Relaxed structures from a DFT study of P at the coincidence interface of Cu(111) with N-terminated WC-type TaN(0001)

They can include metastable forms and reference structures, such as a clean host or a free molecule. Learned potentials proposed many of the starting structures, and made any amorphous part.

A periodic cell (Cu83N36PTa27), relaxed in r2SCAN with the first 30 atoms held:
147
Lattice="7.5849 4.3791 0 -7.5849 4.3791 0 0 0 23.9352" pbc="T T T"
Ta 0.839 1.458 19.832
Ta -1.682 2.921 19.832
Ta 3.375 2.921 19.832
Ta -4.218 4.385 19.832
Ta 0.839 4.386 19.832
Ta 5.896 4.386 19.832
Ta -1.69 5.837 19.832
Ta 3.367 5.837 19.832
Ta 0.846 7.3 19.832
N -3.373 2.922 20.979
N 1.684 2.921 20.979
N -0.844 7.301 20.979
N -0.844 1.462 21.097
N -5.901 4.381 21.088
N -0.844 4.381 21.088
N 4.212 4.381 21.088
N -3.372 5.841 21.097
N 1.684 5.841 21.097
Cu 0.449 0.778 22.65
Cu -0.899 2.923 22.65
Cu 4.158 2.923 22.65
Cu -4.611 5.063 22.65
Cu 0.446 5.063 22.65
Cu 5.502 5.063 22.65
Cu -2.079 5.157 22.65
Cu 2.977 5.157 22.65
Cu 1.63 7.302 22.65
Cu -3.373 2.922 22.855
Cu 1.684 2.921 22.855
Cu -0.844 7.301 22.855
Cu -2.104 2.169 0.841
Cu 0.397 2.196 0.842
Cu 2.953 2.17 0.842
Cu -5.902 4.382 0.775
Cu -3.358 4.397 0.841
Cu -0.845 4.38 0.775
Cu 1.697 4.397 0.842
Cu 4.21 4.38 0.774
Cu 6.754 4.396 0.842
Cu -2.13 6.576 0.843
Cu 0.424 6.55 0.843
Cu 2.925 6.576 0.842
Cu -0.847 1.462 2.909
Cu 1.679 1.457 2.888
Cu -4.641 3.659 2.885
Cu -2.102 3.652 2.885
Cu 0.417 3.657 2.888
Cu 2.953 3.652 2.887
Cu 5.47 3.656 2.887
Cu -3.373 5.842 2.908
Cu -0.847 5.833 2.887
Cu 1.681 5.844 2.908
Cu 4.206 5.834 2.885
Cu 0.425 8.035 2.886
Cu -3.37 2.923 4.944
Cu -0.842 7.303 4.945
Cu 0.42 0.74 4.961
Cu -0.836 2.924 4.958
Cu 1.686 2.924 4.96
Cu 4.209 2.922 4.961
Cu -4.637 5.12 4.958
Cu -2.104 5.11 4.953
Cu 0.426 5.111 4.962
Cu 2.944 5.109 4.958
Cu 5.472 5.112 4.953
Cu 1.687 7.31 4.953
Cu -2.103 2.197 7.011
Cu -5.9 4.391 7.011
Cu -3.375 4.387 7.01
Cu -0.837 4.382 7.011
Cu 4.21 4.381 7.011
Cu 6.735 4.387 7.012
Cu -2.104 6.565 7.011
Cu 0.429 6.579 7.011
Cu 2.95 6.571 7.01
Cu 0.424 2.193 7.053
Cu 2.951 2.198 7.051
Cu 1.684 4.384 7.052
Cu -0.874 1.447 9.108
Cu 1.709 1.448 9.105
Cu -4.651 3.649 9.059
Cu 0.398 3.645 9.105
Cu 5.457 3.639 9.066
Cu -2.102 3.674 9.059
Cu 2.954 3.682 9.105
Cu -3.338 5.827 9.108
Cu -0.817 5.833 9.066
Cu 4.229 5.832 9.059
Cu 1.686 5.882 9.108
Cu 0.42 8.061 9.066
Cu -3.37 2.924 10.985
Cu -0.843 7.304 10.993
P 1.686 2.923 11.068
Cu 0.451 0.818 11.171
Cu -0.906 2.922 11.178
Cu 4.128 2.908 11.172
Cu 0.48 5.047 11.172
Cu -4.6 5.06 11.179
Cu 5.502 5.059 11.193
Cu -2.071 5.162 11.193
Cu 2.98 5.17 11.179
Cu 1.626 7.31 11.193
N -0.845 1.467 12.756
N 1.685 2.922 12.786
N -5.896 4.378 12.753
N -0.85 4.382 12.753
N 4.214 4.389 12.753
N -3.375 5.84 12.756
N 1.688 5.842 12.756
N -3.373 2.923 12.864
N -0.844 7.301 12.866
Ta 0.835 1.447 14.022
Ta -1.677 2.922 14.009
Ta 3.387 2.925 14.023
Ta -4.219 4.39 14.01
Ta 0.832 4.395 14.022
Ta 5.9 4.381 14.014
Ta -1.686 5.845 14.015
Ta 3.366 5.834 14.01
Ta 0.839 7.301 14.014
N -0.843 1.461 15.5
N -3.372 2.922 15.505
N 1.685 2.922 15.489
N -5.901 4.381 15.5
N -0.844 4.383 15.5
N 4.214 4.381 15.5
N -3.371 5.843 15.5
N 1.683 5.842 15.5
N -0.844 7.301 15.515
Ta 0.842 1.463 16.92
Ta -1.687 2.922 16.922
Ta 3.369 2.922 16.92
Ta -4.215 4.382 16.922
Ta 0.842 4.381 16.92
Ta 5.899 4.381 16.923
Ta -1.687 5.842 16.924
Ta 3.37 5.842 16.922
Ta 0.841 7.301 16.924
N -0.843 1.463 18.342
N -3.372 2.922 18.336
N 1.684 2.922 18.336
N -5.9 4.383 18.341
N -0.843 4.381 18.341
N 4.212 4.381 18.341
N -3.373 5.842 18.343
N 1.685 5.84 18.342
N -0.844 7.301 18.336

A periodic cell (Cu83N36PTa27), relaxed in r2SCAN with the first 30 atoms held:
147
Lattice="7.5849 4.3791 0 -7.5849 4.3791 0 0 0 23.9352" pbc="T T T"
Ta 0.839 1.458 19.832
Ta -1.682 2.921 19.832
Ta 3.375 2.921 19.832
Ta -4.218 4.385 19.832
Ta 0.839 4.386 19.832
Ta 5.896 4.386 19.832
Ta -1.69 5.837 19.832
Ta 3.367 5.837 19.832
Ta 0.846 7.3 19.832
N -3.373 2.922 20.979
N 1.684 2.921 20.979
N -0.844 7.301 20.979
N -0.844 1.462 21.097
N -5.901 4.381 21.088
N -0.844 4.381 21.088
N 4.212 4.381 21.088
N -3.372 5.841 21.097
N 1.684 5.841 21.097
Cu 0.449 0.778 22.65
Cu -0.899 2.923 22.65
Cu 4.158 2.923 22.65
Cu -4.611 5.063 22.65
Cu 0.446 5.063 22.65
Cu 5.502 5.063 22.65
Cu -2.079 5.157 22.65
Cu 2.977 5.157 22.65
Cu 1.63 7.302 22.65
Cu -3.373 2.922 22.855
Cu 1.684 2.921 22.855
Cu -0.844 7.301 22.855
Cu -2.101 2.168 0.841
Cu 0.4 2.195 0.841
Cu 2.957 2.168 0.842
Cu -5.899 4.379 0.775
Cu -3.354 4.396 0.84
Cu -0.842 4.378 0.776
Cu 1.701 4.395 0.84
Cu 4.214 4.379 0.775
Cu 6.759 4.396 0.842
Cu 0.428 6.547 0.841
Cu -2.127 6.572 0.841
Cu 2.929 6.573 0.842
Cu -0.837 1.463 2.907
Cu 1.688 1.454 2.887
Cu 2.961 3.65 2.886
Cu -4.632 3.656 2.879
Cu -2.094 3.65 2.885
Cu 0.426 3.654 2.886
Cu 5.481 3.655 2.88
Cu -3.363 5.839 2.909
Cu -0.839 5.832 2.887
Cu 1.69 5.839 2.907
Cu 4.216 5.832 2.888
Cu 0.434 8.032 2.886
Cu -3.361 2.92 4.948
Cu 5.489 5.108 4.949
Cu -0.83 7.303 4.949
Cu 1.703 7.303 4.946
Cu 0.434 0.736 4.961
Cu -0.827 2.92 4.958
Cu 1.701 2.92 4.959
Cu 4.233 2.92 4.95
Cu -4.621 5.109 4.95
Cu -2.09 5.107 4.96
Cu 0.436 5.111 4.959
Cu 2.958 5.106 4.959
Cu -2.108 2.179 7.006
Cu 0.439 2.183 7.038
Cu 2.994 2.179 7.012
Cu -5.878 4.381 6.997
Cu -3.354 4.377 7.024
Cu -0.829 4.379 7.005
Cu 1.698 4.38 7.038
Cu 4.228 4.372 7
Cu 6.751 4.395 7.023
Cu -2.082 6.56 7.025
Cu 0.445 6.592 7.007
Cu 2.953 6.555 7.022
P 0.437 3.615 9.038
Cu 1.74 1.417 9.07
Cu -0.819 1.475 9.149
Cu -4.633 3.634 9.063
Cu 5.482 3.647 9.066
Cu -2.066 3.668 9.08
Cu 2.999 3.667 9.073
Cu -3.34 5.833 9.138
Cu -0.8 5.811 9.075
Cu 1.7 5.833 9.145
Cu 4.244 5.822 9.07
Cu 0.441 8.05 9.068
Cu -3.372 2.933 10.989
Cu 1.601 2.966 10.954
Cu -0.847 7.298 10.989
Cu 0.439 0.761 11.218
Cu -0.931 2.918 11.231
Cu 4.125 2.924 11.197
Cu -4.624 5.08 11.193
Cu 0.433 5.101 11.213
Cu 5.507 5.059 11.19
Cu -2.102 5.174 11.218
Cu 2.989 5.175 11.216
Cu 1.637 7.301 11.191
N -5.898 4.385 12.749
N -0.849 4.388 12.749
N 4.213 4.385 12.748
N -0.846 1.463 12.76
N 1.684 2.919 12.841
N -3.375 5.85 12.756
N 1.683 5.844 12.758
N -3.374 2.923 12.867
N -0.846 7.307 12.866
Ta 0.839 1.461 14.013
Ta -1.683 2.925 14.018
Ta 3.371 2.927 14.011
Ta -4.218 4.389 14.014
Ta 0.839 4.384 14.011
Ta 5.894 4.387 14.015
Ta -1.69 5.841 14.016
Ta 3.367 5.84 14.016
Ta 0.846 7.302 14.013
N -0.845 1.464 15.504
N -3.373 2.923 15.509
N 1.684 2.924 15.502
N -5.901 4.383 15.502
N -0.845 4.383 15.501
N 4.211 4.383 15.503
N -3.373 5.843 15.504
N 1.682 5.842 15.503
N -0.845 7.302 15.509
Ta 0.841 1.464 16.921
Ta -1.688 2.923 16.923
Ta 3.369 2.923 16.921
Ta -4.216 4.383 16.923
Ta 0.841 4.383 16.921
Ta 5.898 4.383 16.923
Ta -1.687 5.843 16.923
Ta 3.369 5.842 16.923
Ta 0.84 7.302 16.923
N -0.844 1.463 18.343
N -3.373 2.923 18.337
N 1.684 2.922 18.336
N -5.901 4.382 18.342
N -0.844 4.382 18.342
N 4.212 4.382 18.342
N -3.373 5.842 18.343
N 1.684 5.842 18.343
N -0.845 7.302 18.337

A periodic cell (Cu83N36PTa27), relaxed in r2SCAN with the first 30 atoms held:
147
Lattice="7.5849 4.3791 0 -7.5849 4.3791 0 0 0 23.9352" pbc="T T T"
Ta 0.839 1.458 19.832
Ta -1.682 2.921 19.832
Ta 3.375 2.921 19.832
Ta -4.218 4.385 19.832
Ta 0.839 4.386 19.832
Ta 5.896 4.386 19.832
Ta -1.69 5.837 19.832
Ta 3.367 5.837 19.832
Ta 0.846 7.3 19.832
N -3.373 2.922 20.979
N 1.684 2.921 20.979
N -0.844 7.301 20.979
N -0.844 1.462 21.097
N -5.901 4.381 21.088
N -0.844 4.381 21.088
N 4.212 4.381 21.088
N -3.372 5.841 21.097
N 1.684 5.841 21.097
Cu 0.449 0.778 22.65
Cu -0.899 2.923 22.65
Cu 4.158 2.923 22.65
Cu -4.611 5.063 22.65
Cu 0.446 5.063 22.65
Cu 5.502 5.063 22.65
Cu -2.079 5.157 22.65
Cu 2.977 5.157 22.65
Cu 1.63 7.302 22.65
Cu -3.373 2.922 22.855
Cu 1.684 2.921 22.855
Cu -0.844 7.301 22.855
Cu -2.103 2.17 0.84
Cu 0.398 2.197 0.84
Cu 2.953 2.17 0.839
Cu -5.902 4.38 0.774
Cu -3.358 4.396 0.839
Cu -0.845 4.38 0.775
Cu 1.698 4.396 0.839
Cu 4.211 4.38 0.775
Cu 6.755 4.397 0.84
Cu 0.425 6.55 0.839
Cu -2.13 6.575 0.84
Cu 2.927 6.575 0.84
Cu -0.842 1.464 2.902
Cu 1.683 1.456 2.884
Cu -4.637 3.657 2.883
Cu -2.1 3.652 2.884
Cu 0.419 3.657 2.885
Cu 2.957 3.653 2.882
Cu 5.477 3.658 2.885
Cu -3.37 5.843 2.898
Cu -0.845 5.835 2.882
Cu 1.686 5.842 2.898
Cu 4.213 5.835 2.886
Cu 0.429 8.033 2.885
Cu 4.218 2.922 4.947
Cu -4.626 5.115 4.947
Cu -2.104 5.116 4.947
Cu 0.428 5.12 4.948
Cu 2.95 5.113 4.948
Cu 1.694 7.302 4.948
Cu 0.427 0.734 4.952
Cu -3.366 2.924 4.953
Cu -0.836 2.926 4.952
Cu 1.693 2.926 4.952
Cu 5.483 5.115 4.953
Cu -0.836 7.303 4.952
Cu -2.095 2.197 7.01
Cu 0.427 2.189 7.008
Cu 2.959 2.192 7.02
Cu -5.879 4.377 6.986
Cu -3.364 4.389 7.02
Cu -0.838 4.401 6.986
Cu 1.677 4.389 7.023
Cu 4.204 4.375 6.986
Cu 6.742 4.389 7.01
Cu -2.107 6.572 7.019
Cu 0.437 6.584 7.023
Cu 2.958 6.559 7.023
Cu 1.708 1.45 9.067
Cu -4.653 3.644 9.063
Cu 0.395 3.634 9.07
Cu 5.46 3.645 9.066
Cu -2.1 3.675 9.066
Cu 2.956 3.677 9.064
Cu -3.367 5.843 9.136
Cu -0.82 5.828 9.062
Cu 1.689 5.843 9.14
Cu 4.248 5.825 9.07
Cu 0.424 8.068 9.07
P -0.841 1.459 9.194
Cu -3.393 2.937 10.998
Cu 1.71 2.936 10.998
Cu -0.841 7.273 10.997
Cu 0.455 0.787 11.193
Cu -0.904 2.919 11.191
Cu 4.174 2.919 11.196
Cu -4.612 5.078 11.196
Cu -2.085 5.146 11.195
Cu 0.456 5.058 11.196
Cu 5.51 5.056 11.192
Cu 2.981 5.168 11.197
Cu 1.623 7.299 11.197
N -5.902 4.38 12.748
N -0.84 4.384 12.748
N 4.211 4.386 12.748
N -0.844 1.463 12.76
N -3.372 5.842 12.756
N 1.684 5.842 12.756
N -3.372 2.92 12.868
N 1.683 2.923 12.868
N -0.842 7.303 12.867
Ta 0.84 1.459 14.017
Ta -1.681 2.923 14.017
Ta 3.377 2.923 14.014
Ta -4.217 4.387 14.014
Ta 0.841 4.386 14.014
Ta 5.897 4.385 14.017
Ta -1.689 5.836 14.013
Ta 3.368 5.838 14.014
Ta 0.847 7.301 14.014
N -0.843 1.463 15.503
N -3.371 2.922 15.509
N 1.685 2.922 15.51
N -5.9 4.382 15.503
N -0.845 4.381 15.503
N 4.214 4.381 15.503
N -3.372 5.841 15.503
N 1.685 5.842 15.504
N -0.844 7.301 15.509
Ta 0.842 1.462 16.923
Ta -1.687 2.922 16.923
Ta 3.37 2.922 16.923
Ta -4.215 4.381 16.923
Ta 0.842 4.382 16.923
Ta 5.899 4.381 16.923
Ta -1.686 5.842 16.923
Ta 3.37 5.842 16.923
Ta 0.842 7.301 16.923
N -0.844 1.462 18.344
N -3.373 2.922 18.337
N 1.685 2.922 18.337
N -5.9 4.382 18.342
N -0.844 4.382 18.342
N 4.212 4.381 18.342
N -3.372 5.841 18.343
N 1.684 5.841 18.344
N -0.844 7.301 18.337

A periodic cell (Cu83N36PTa27), relaxed in r2SCAN with the first 30 atoms held:
147
Lattice="7.5849 4.3791 0 -7.5849 4.3791 0 0 0 23.9352" pbc="T T T"
Ta 0.839 1.458 19.832
Ta -1.682 2.921 19.832
Ta 3.375 2.921 19.832
Ta -4.218 4.385 19.832
Ta 0.839 4.386 19.832
Ta 5.896 4.386 19.832
Ta -1.69 5.837 19.832
Ta 3.367 5.837 19.832
Ta 0.846 7.3 19.832
N -3.373 2.922 20.979
N 1.684 2.921 20.979
N -0.844 7.301 20.979
N -0.844 1.462 21.097
N -5.901 4.381 21.088
N -0.844 4.381 21.088
N 4.212 4.381 21.088
N -3.372 5.841 21.097
N 1.684 5.841 21.097
Cu 0.449 0.778 22.65
Cu -0.899 2.923 22.65
Cu 4.158 2.923 22.65
Cu -4.611 5.063 22.65
Cu 0.446 5.063 22.65
Cu 5.502 5.063 22.65
Cu -2.079 5.157 22.65
Cu 2.977 5.157 22.65
Cu 1.63 7.302 22.65
Cu -3.373 2.922 22.855
Cu 1.684 2.921 22.855
Cu -0.844 7.301 22.855
Cu -2.047 2.203 0.831
Cu 0.453 2.229 0.843
Cu 3.012 2.203 0.828
Cu -5.844 4.413 0.766
Cu -3.301 4.429 0.827
Cu -0.789 4.412 0.768
Cu 1.756 4.43 0.827
Cu 4.267 4.414 0.768
Cu 6.813 4.43 0.825
Cu -2.075 6.607 0.841
Cu 0.482 6.581 0.83
Cu 2.981 6.608 0.843
Cu -0.734 1.526 2.892
Cu 1.796 1.523 2.869
Cu -4.524 3.723 2.872
Cu -1.991 3.717 2.866
Cu 0.53 3.721 2.872
Cu 3.066 3.719 2.865
Cu 5.586 3.723 2.866
Cu -3.262 5.907 2.891
Cu -0.737 5.899 2.871
Cu 1.793 5.907 2.893
Cu 4.319 5.902 2.876
Cu 0.542 8.099 2.86
Cu 0.597 0.834 4.925
Cu -3.202 3.021 4.941
Cu -0.678 3.02 4.93
Cu 1.857 3.021 4.932
Cu 4.382 3.023 4.925
Cu -4.466 5.211 4.932
Cu -1.943 5.206 4.932
Cu 0.585 5.211 4.931
Cu 3.113 5.209 4.936
Cu 5.644 5.209 4.929
Cu -0.669 7.402 4.913
Cu 1.859 7.403 4.931
Cu -1.882 2.309 7
Cu 0.637 2.327 6.987
Cu 3.187 2.325 6.992
Cu -5.671 4.513 6.98
Cu -3.151 4.521 7.008
Cu -0.624 4.507 6.976
Cu 1.89 4.521 6.995
Cu 4.433 4.514 6.975
Cu 6.977 4.522 6.966
Cu -1.871 6.703 6.967
Cu 0.657 6.708 6.982
Cu 3.174 6.689 7.003
Cu 1.965 1.606 8.999
Cu -4.395 3.804 9.028
Cu -1.823 3.783 9.024
Cu 5.774 3.839 8.98
Cu 3.188 3.854 9.012
Cu -0.521 5.982 9.009
Cu 0.696 8.198 9.046
Cu -0.531 1.622 9.095
Cu 0.673 3.798 9.069
Cu -3.034 6.043 9.063
Cu 1.973 6.019 9.11
Cu 4.5 5.982 9.082
Cu 2.033 2.981 10.999
Cu -3.172 3.194 11.004
Cu 4.516 3.291 11.011
Cu -0.579 7.447 10.98
Cu -1.654 5.242 11.074
Cu 0.806 5.19 11.125
Cu 5.84 5.307 11.105
P -3.947 5.499 11.142
Cu 0.794 0.881 11.17
Cu -0.568 3.05 11.197
Cu 3.263 5.36 11.207
Cu 1.884 7.462 11.204
N -0.859 1.459 12.783
N -5.956 4.357 12.814
N -0.886 4.385 12.761
N 4.17 4.364 12.769
N -3.508 5.773 12.78
N 1.671 5.826 12.788
N -0.897 7.272 12.841
N -3.414 2.915 12.866
N 1.66 2.897 12.858
Ta 0.806 1.446 14.022
Ta -1.716 2.906 14.012
Ta 3.334 2.921 14.036
Ta 0.81 4.373 14.014
Ta 5.861 4.364 14.001
Ta -1.716 5.821 14.014
Ta 3.339 5.818 14.034
Ta 0.81 7.27 14.02
Ta -4.274 4.333 14.067
N -0.869 1.45 15.504
N -3.391 2.902 15.523
N 1.661 2.911 15.514
N -5.934 4.362 15.523
N -0.867 4.372 15.499
N 4.193 4.369 15.508
N -3.402 5.825 15.504
N 1.66 5.826 15.516
N -0.872 7.284 15.505
Ta 0.823 1.452 16.928
Ta -1.704 2.912 16.925
Ta 3.353 2.911 16.926
Ta -4.233 4.371 16.933
Ta 0.823 4.372 16.926
Ta 5.88 4.371 16.922
Ta -1.707 5.831 16.922
Ta 3.353 5.83 16.931
Ta 0.821 7.289 16.929
N -0.855 1.456 18.344
N -3.382 2.915 18.341
N 1.674 2.916 18.339
N -5.912 4.375 18.346
N -0.855 4.376 18.343
N 4.204 4.374 18.344
N -3.382 5.836 18.346
N 1.673 5.835 18.345
N -0.857 7.294 18.337

A periodic cell (Cu84N36PTa27), relaxed in r2SCAN with the first 30 atoms held:
148
Lattice="7.5849 4.3791 0 -7.5849 4.3791 0 0 0 23.9352" pbc="T T T"
Ta 0.839 1.458 19.832
Ta -1.682 2.921 19.832
Ta 3.375 2.921 19.832
Ta -4.218 4.385 19.832
Ta 0.839 4.386 19.832
Ta 5.896 4.386 19.832
Ta -1.69 5.837 19.832
Ta 3.367 5.837 19.832
Ta 0.846 7.3 19.832
N -3.373 2.922 20.979
N 1.684 2.921 20.979
N -0.844 7.301 20.979
N -0.844 1.462 21.097
N -5.901 4.381 21.088
N -0.844 4.381 21.088
N 4.212 4.381 21.088
N -3.372 5.841 21.097
N 1.684 5.841 21.097
Cu 0.449 0.778 22.65
Cu -0.899 2.923 22.65
Cu 4.158 2.923 22.65
Cu -4.611 5.063 22.65
Cu 0.446 5.063 22.65
Cu 5.502 5.063 22.65
Cu -2.079 5.157 22.65
Cu 2.977 5.157 22.65
Cu 1.63 7.302 22.65
Cu -3.373 2.922 22.855
Cu 1.684 2.921 22.855
Cu -0.844 7.301 22.855
Cu -2.106 2.155 0.825
Cu 0.394 2.184 0.815
Cu 2.954 2.156 0.814
Cu -5.902 4.366 0.755
Cu -3.363 4.386 0.821
Cu -0.851 4.369 0.757
Cu 1.697 4.388 0.823
Cu 4.213 4.369 0.756
Cu 6.76 4.386 0.821
Cu 0.425 6.533 0.825
Cu -2.131 6.563 0.824
Cu 2.923 6.558 0.825
Cu 1.68 1.429 2.834
Cu -4.644 3.626 2.847
Cu -2.116 3.631 2.844
Cu 0.412 3.635 2.838
Cu 2.957 3.63 2.836
Cu 5.487 3.64 2.84
Cu 0.432 8.002 2.848
Cu -0.842 1.44 2.865
Cu -3.377 5.818 2.864
Cu -0.849 5.806 2.856
Cu 1.682 5.815 2.886
Cu 4.207 5.806 2.856
Cu 0.428 0.682 4.893
Cu -3.383 2.88 4.902
Cu -0.872 2.908 4.871
Cu 1.686 2.887 4.862
Cu 4.252 2.911 4.863
Cu -4.64 5.058 4.886
Cu -2.119 5.086 4.905
Cu 0.424 5.059 4.915
Cu 2.944 5.058 4.918
Cu 5.487 5.089 4.904
Cu -0.828 7.262 4.896
Cu 1.688 7.273 4.925
Cu 0.317 2.149 6.842
Cu 3.064 2.155 6.816
Cu 0.434 6.48 6.939
Cu 2.939 6.471 6.948
Cu -2.112 2.163 6.967
Cu -5.901 4.345 7.029
Cu -3.375 4.33 6.96
Cu 1.681 4.316 7.011
Cu 6.727 4.336 6.951
Cu -0.877 4.356 6.95
Cu 4.242 4.357 6.954
Cu -2.095 6.533 6.96
P 1.718 2.396 8.52
Cu 0.278 7.787 8.932
Cu -4.533 3.378 8.953
Cu 5.475 3.606 9.034
Cu -2.149 3.652 9.041
Cu -1 5.803 9.032
Cu 4.402 5.816 9.037
Cu -0.707 1.408 9.142
Cu -3.53 5.806 9.137
Cu 1.647 5.799 9.125
Cu 0.202 3.806 9.154
Cu 3.131 3.882 9.182
Cu -5.907 5.018 9.623
Cu 1.671 2.818 10.917
Cu -3.364 2.885 10.997
Cu -0.855 7.271 10.993
Cu 1.627 7.343 11.125
Cu -0.931 2.885 11.222
Cu 4.169 2.88 11.238
Cu 5.442 5.023 11.152
Cu -2.043 5.122 11.16
Cu 0.465 5.066 11.248
Cu 2.953 5.181 11.247
Cu 0.298 0.709 11.441
Cu -4.48 4.988 11.417
N -0.862 1.49 12.811
N 1.682 2.919 12.829
N -5.894 4.387 12.801
N -0.845 4.388 12.761
N 4.216 4.385 12.759
N -3.362 5.847 12.803
N 1.681 5.855 12.755
N -3.376 2.936 12.881
N -0.843 7.305 12.874
Ta 0.843 1.468 14.05
Ta -1.688 2.934 14.034
Ta 3.369 2.93 14.024
Ta 0.841 4.387 14.013
Ta 5.895 4.389 14.035
Ta -1.685 5.843 14.031
Ta 3.367 5.843 14.021
Ta 0.846 7.306 14.031
Ta -4.213 4.387 14.061
N -0.847 1.467 15.523
N -3.373 2.924 15.524
N 1.685 2.928 15.511
N -5.901 4.384 15.527
N -0.842 4.386 15.513
N 4.211 4.386 15.511
N -3.371 5.848 15.523
N 1.685 5.844 15.509
N -0.844 7.305 15.521
Ta 0.841 1.466 16.935
Ta -1.687 2.925 16.933
Ta 3.369 2.925 16.929
Ta -4.215 4.384 16.94
Ta 0.842 4.385 16.926
Ta 5.898 4.384 16.932
Ta -1.686 5.845 16.932
Ta 3.369 5.843 16.929
Ta 0.841 7.303 16.932
N -0.844 1.464 18.349
N -3.372 2.922 18.343
N 1.685 2.925 18.341
N -5.901 4.383 18.349
N -0.843 4.384 18.346
N 4.212 4.383 18.346
N -3.372 5.844 18.349
N 1.684 5.842 18.347
N -0.844 7.303 18.342

A slab (Cu83N36PTa27), relaxed in r2SCAN with the first 30 atoms held:
147
Lattice="7.5849 4.3791 0 -7.5849 4.3791 0 0 0 35.15" pbc="T T F"
Ta 0.838 1.462 13.418
Ta -1.683 2.925 13.418
Ta 3.374 2.925 13.418
Ta -4.218 4.389 13.418
Ta 0.839 4.39 13.418
Ta 5.895 4.39 13.418
Ta -1.69 5.841 13.418
Ta 3.366 5.841 13.418
Ta 0.846 7.304 13.418
N -3.373 2.926 14.565
N 1.684 2.925 14.565
N -0.845 7.305 14.565
N -0.845 1.466 14.683
N -5.901 4.385 14.675
N -0.845 4.385 14.675
N 4.212 4.385 14.675
N -3.373 5.845 14.683
N 1.684 5.845 14.683
Cu 0.448 0.782 16.236
Cu -0.899 2.927 16.236
Cu 4.157 2.927 16.236
Cu -4.612 5.067 16.236
Cu 0.445 5.067 16.236
Cu 5.502 5.067 16.236
Cu -2.08 5.161 16.236
Cu 2.977 5.161 16.236
Cu 1.629 7.306 16.236
Cu -3.373 2.926 16.441
Cu 1.684 2.925 16.441
Cu -0.845 7.305 16.441
N -0.844 1.464 6.494
N -3.372 2.923 6.495
N 1.685 2.924 6.495
N -5.9 4.383 6.494
N -0.844 4.383 6.494
N 4.213 4.383 6.494
N -3.372 5.843 6.494
N 1.685 5.843 6.494
N -0.844 7.303 6.495
Ta 0.84 1.466 7.538
Ta -1.688 2.926 7.538
Ta 3.368 2.926 7.538
Ta -4.217 4.386 7.538
Ta 0.84 4.386 7.538
Ta 5.897 4.386 7.538
Ta -1.688 5.846 7.538
Ta 3.368 5.846 7.538
Ta 0.84 7.305 7.538
N -0.845 1.466 9.102
N -3.373 2.926 9.103
N 1.683 2.926 9.103
N -5.902 4.386 9.102
N -0.845 4.385 9.102
N 4.211 4.385 9.102
N -3.373 5.845 9.102
N 1.683 5.845 9.102
N -0.845 7.305 9.103
Ta 0.841 1.466 10.509
Ta -1.688 2.925 10.509
Ta 3.369 2.925 10.509
Ta -4.216 4.385 10.509
Ta 0.841 4.385 10.509
Ta 5.897 4.385 10.509
Ta -1.687 5.845 10.509
Ta 3.369 5.845 10.509
Ta 0.84 7.305 10.509
N -0.845 1.466 11.931
N -3.373 2.925 11.925
N 1.684 2.925 11.925
N -5.901 4.385 11.93
N -0.844 4.385 11.93
N 4.212 4.385 11.93
N -3.373 5.845 11.931
N 1.683 5.845 11.931
N -0.845 7.304 11.925
Cu -5.902 4.382 18.298
Cu -0.847 4.386 18.299
Cu 4.213 4.386 18.299
Cu -2.103 2.176 18.366
Cu 0.398 2.2 18.367
Cu 2.954 2.174 18.367
Cu -3.36 4.401 18.365
Cu 1.698 4.402 18.367
Cu 6.755 4.401 18.366
Cu -2.131 6.58 18.365
Cu 0.424 6.553 18.365
Cu 2.927 6.578 18.365
Cu -0.848 1.466 20.435
Cu 1.679 1.456 20.408
Cu -4.643 3.658 20.413
Cu -2.106 3.659 20.413
Cu 0.412 3.662 20.408
Cu 2.956 3.658 20.408
Cu 5.473 3.662 20.413
Cu -3.374 5.845 20.436
Cu -0.851 5.839 20.413
Cu 1.682 5.846 20.435
Cu 4.21 5.84 20.413
Cu 0.426 8.033 20.413
Cu 0.423 0.736 22.483
Cu -3.369 2.929 22.478
Cu -0.844 2.932 22.483
Cu 1.688 2.929 22.459
Cu 4.218 2.932 22.483
Cu -4.636 5.114 22.484
Cu -2.105 5.117 22.494
Cu 0.418 5.119 22.484
Cu 2.954 5.119 22.483
Cu 5.477 5.117 22.495
Cu -0.841 7.308 22.478
Cu 1.687 7.31 22.494
Cu 0.419 2.197 24.531
Cu 2.949 2.196 24.531
Cu 1.683 4.389 24.532
Cu -2.114 2.198 24.553
Cu -5.902 4.393 24.562
Cu -3.371 4.384 24.554
Cu -0.84 4.383 24.562
Cu 4.206 4.384 24.562
Cu 6.738 4.382 24.553
Cu -2.103 6.576 24.554
Cu 0.417 6.58 24.554
Cu 2.95 6.582 24.554
Cu -0.856 1.461 26.595
Cu 1.685 1.486 26.604
Cu -2.096 3.647 26.62
Cu 0.436 3.65 26.605
Cu 2.932 3.649 26.6
Cu 5.463 3.649 26.62
Cu -4.635 3.672 26.622
Cu -3.361 5.839 26.596
Cu -0.831 5.841 26.622
Cu 4.197 5.84 26.62
Cu 1.683 5.862 26.597
Cu 0.417 8.053 26.62
Cu -2.111 5.118 28.643
Cu 5.476 5.118 28.64
Cu 1.683 7.306 28.643
Cu 0.429 0.759 28.667
Cu -3.374 2.927 28.656
Cu -0.823 2.926 28.668
P 1.681 2.927 28.672
Cu 4.187 2.924 28.666
Cu -4.645 5.136 28.671
Cu 0.431 5.101 28.672
Cu 2.932 5.098 28.666
Cu -0.846 7.307 28.656
